Relaxed point defects in SrSbBiO6 (P312)

Each is one defect in a periodic cell, named by the atoms that it adds and removes. Nearby atoms may have rearranged, and its site needn't be the most stable one. Unless it was free, the lattice is the bulk crystal's, which may come from another functional.

O in place of one Bi atom (Bi7O49Sb8Sr8, charge +2, atomic moments summing to 0.9 μB), loosely relaxed in r2SCAN:
72
Lattice="0 0 -10.7522 -5.4343 -9.4124 0 -10.8685 0 0" pbc="T T T"
O -6.499 -1.751 -9.488
O -8.867 -0.068 -9.422
O -6.187 -4.705 -9.278
O -9.097 -3.086 -9.276
O -11.918 -1.883 -9.263
O -6.472 -7.543 -9.169
O -3.608 -3.011 -9.192
O -3.381 -0.156 -9.184
O -9.441 -6.643 -9.1
O -3.84 -6.524 -8.99
O -11.687 -5.026 -8.915
O -11.813 -8.258 -8.542
Sb -8.195 -1.517 -8.443
Bi -5.44 -3.008 -8.18
Sb -5.691 -6.123 -8.057
Sb -2.639 -1.653 -8.083
Bi -8.205 -7.957 -7.978
O -14.281 -7.445 -8.038
Bi -10.805 -3.201 -8.038
Sb -10.835 -6.34 -7.707
O -12.24 -9.06 -7.597
O -4.414 -7.497 -7.073
O -9.707 -1.623 -7.106
O -7.165 -2.534 -7.043
O -4.287 -1.73 -6.958
O -1.91 -0.149 -6.963
O -7.17 -6.443 -6.851
O -4.924 -4.703 -6.943
O -12.547 -2.928 -6.88
O -10.026 -4.767 -6.839
O -9.834 -7.669 -6.65
O -12.427 -6.46 -6.519
Sr -2.86 -4.571 -5.3
Sr -8.006 -4.506 -5.312
Sr -10.829 -0.151 -5.325
Sr -5.451 -0.153 -5.28
O -6.302 -7.65 -3.861
O -11.728 -7.623 -3.856
O -3.729 -6.452 -3.853
O -9.207 -2.848 -3.89
O -6.571 -1.881 -3.852
O -8.738 -0.093 -3.916
O -9.162 -6.273 -3.818
O -11.631 -4.765 -3.818
O -6.014 -4.811 -3.817
O -3.752 -2.83 -3.795
O -1.165 -1.704 -3.833
O -3.445 -0.031 -3.834
Bi -8.109 -7.791 -2.77
Bi -13.514 -7.881 -2.729
Sb -5.349 -6.314 -2.697
Sb -10.839 -6.233 -2.728
Bi -10.936 -3.101 -2.699
Sb -8.18 -1.604 -2.706
Sb -2.781 -1.516 -2.667
Bi -5.459 -3.175 -2.586
O -15.269 -7.65 -1.566
O -9.828 -7.502 -1.562
O -6.98 -6.466 -1.567
O -7.312 -3.022 -1.579
O -9.834 -1.663 -1.599
O -7.394 -0.134 -1.617
O -2.082 -0.028 -1.563
O -12.436 -6.506 -1.536
O -4.667 -4.823 -1.522
O -10.279 -4.729 -1.527
O -1.827 -2.87 -1.549
O -4.412 -1.682 -1.512
Sr -10.819 -9.305 -0.098
Sr -8.245 -4.892 -0.084
Sr -13.442 -4.698 -0.06
Sr -5.484 -9.382 -0.036
